Relaxed point defects in ScHf3N5 (Cm)

Each is one defect in a periodic cell, named by the atoms that it adds and removes. Nearby atoms may have rearranged, and its site needn't be the most stable one. Unless it was free, the lattice is the bulk crystal's, which may come from another functional.

One interstitial He atom (HeHf6N10Sc2), relaxed in r2SCAN with the lattice free:
19
Lattice="-0.062 2.1644 5.1571 5.0679 6.4932 10.2535 0.0617 6.4936 -5.1573" pbc="T T T"
N 0.029 2.115 0.027
N 0.049 6.63 0.05
Hf 0.889 2.189 1.979
Hf 0.911 6.556 2.022
N 0.953 4.367 2.351
N 0.971 8.709 2.379
N 2.229 6.536 4.109
N 2.263 10.868 4.125
Hf 1.905 4.348 4.259
Hf 1.933 8.727 4.285
N 2.738 4.371 6.249
Sc 3.059 6.514 6.15
Sc 3.089 10.891 6.176
N 2.764 8.704 6.272
N 4.023 6.531 8.027
N 4.038 10.873 8.059
Hf 4.088 8.683 8.357
Hf 4.117 13.051 8.398
He 5.002 10.866 10.346
